Relaxed point defects in Ta2NiCo5 (Amm2)

Each is one defect in a periodic cell, named by the atoms that it adds and removes. Nearby atoms may have rearranged, and its site needn't be the most stable one. Unless it was free, the lattice is the bulk crystal's, which may come from another functional.

One interstitial H atom (Co30HNi6Ta12, net moment 16.8 μB), relaxed in r2SCAN with the lattice free:
49
Lattice="-8.2996 0 0.0002 4.1497 -7.7132 4.4494 16.5987 -15.4264 17.7975" pbc="T T T"
Ta 0.024 -5.129 2.964
Co -2.061 -3.781 3.727
Co 2.087 -3.779 3.733
Co 0.01 -6.468 5.14
Co 4.161 -6.472 5.134
Co -2.062 -7.697 5.861
Co 2.087 -7.699 5.856
Ta -2.077 -5.129 5.882
Ta 2.093 -5.129 5.899
Ta 0.023 -7.718 7.388
Ta 4.155 -7.704 7.393
Ni 0.01 -10.273 7.462
Ni 4.161 -10.273 7.456
Co 2.087 -9.052 8.184
Co 6.237 -9.045 8.18
Co 4.159 -11.503 9.589
Co 8.311 -11.5 9.583
Co 4.16 -9.043 9.581
Co 8.311 -9.037 9.586
Co 2.088 -10.274 10.311
Co 6.236 -10.272 10.305
Ta 8.305 -10.268 11.842
Ni 4.173 -12.842 11.884
Ni 8.313 -12.842 11.907
Co 6.237 -14.067 12.629
Co 10.377 -14.093 12.611
Co 6.237 -11.618 12.629
Co 10.377 -11.592 12.611
H 11.359 -12.842 13.359
Co 8.311 -14.077 14.036
Co 12.472 -14.099 14.046
Ta 6.241 -15.418 14.804
Ta 10.376 -15.432 14.81
Co 6.233 -12.842 14.761
Co 10.381 -12.842 14.784
Ta 8.322 -17.967 16.287
Ni 8.31 -15.411 16.361
Ni 12.46 -15.411 16.355
Co 10.386 -16.632 17.083
Co 14.537 -16.64 17.079
Co 12.461 -19.321 18.485
Co 16.622 -19.298 18.496
Co 12.459 -16.642 18.48
Co 16.61 -16.647 18.484
Ta 10.391 -17.98 19.254
Ta 14.526 -17.966 19.259
Ta 12.452 -20.555 20.748
Co 14.537 -21.903 21.525
Co 18.685 -21.906 21.53
